Relaxed surfaces of ZnCdHg2S4 (P2)

Miller indices refer to the conventional cell with roughly a = 5.8 Å, b = 23.1 Å, c = 5.8 Å, beta = 90.0°. A slab's termination, or an adsorbate's site, needn't be the most stable one. Unless it was free, the lattice is the bulk crystal's, which may come from another functional.

A (010) slab (4 Cd, 8 Hg, 16 S and 4 Zn atoms), relaxed in r2SCAN with the first 22 atoms held:
32
Lattice="5.7627 0 0 -0.0009 5.7862 0 0 0 37.3569" pbc="T T F"
S 1.404 1.468 11.748
S 4.358 4.319 11.748
Cd 2.881 2.893 13.226
Hg 0 0 13.321
S 4.201 1.388 14.791
S 1.561 4.398 14.791
Zn 2.881 0 16.138
Hg 0 2.893 16.182
S 1.466 1.263 17.521
S 4.296 4.523 17.521
Zn 0 0 18.855
Cd 2.881 2.893 18.88
S 4.506 1.448 20.214
S 1.256 4.338 20.214
Cd 2.881 0 21.547
Zn 0 2.893 21.577
S 1.453 1.615 22.912
S 4.309 4.172 22.912
Cd 0 0 24.255
Zn 2.881 2.893 24.271
S 4.21 1.498 25.608
S 1.552 4.288 25.608
Hg 0 0 8.376
S 4.106 1.62 8.594
S 1.656 4.166 8.594
Hg 0 2.893 10.129
Hg 2.881 0 10.252
Hg 0 2.893 27.102
Hg 2.881 0 27.228
S 1.221 1.271 28.761
S 4.541 4.515 28.761
Hg 2.881 2.893 28.976

A (010) slab (4 Cd, 8 Hg, 16 S and 4 Zn atoms), relaxed in r2SCAN with the first 22 atoms held:
32
Lattice="5.7627 0 0 -0.0009 5.7862 0 0 0 37.3257" pbc="T T F"
S 4.201 1.388 11.697
S 1.561 4.398 11.697
Zn 2.881 0 13.045
Hg 0 2.893 13.088
S 1.466 1.263 14.428
S 4.296 4.523 14.428
Zn 0 0 15.762
Cd 2.881 2.893 15.786
S 4.506 1.448 17.12
S 1.256 4.338 17.12
Cd 2.881 0 18.454
Zn 0 2.893 18.484
S 1.453 1.615 19.818
S 4.309 4.172 19.818
Cd 0 0 21.161
Zn 2.881 2.893 21.177
S 4.21 1.498 22.514
S 1.552 4.288 22.514
Hg 0 2.893 23.977
Hg 2.881 0 24.131
S 1.392 1.45 25.593
S 4.37 4.337 25.593
Hg 2.881 0 8.369
S 1.241 1.642 8.584
S 4.52 4.144 8.584
Cd 2.881 2.893 10.124
Hg 0 0 10.2
Hg 2.881 2.893 27.098
Hg 0 0 27.199
S 4.109 1.268 28.744
S 1.653 4.518 28.744
Hg 0 2.893 28.957
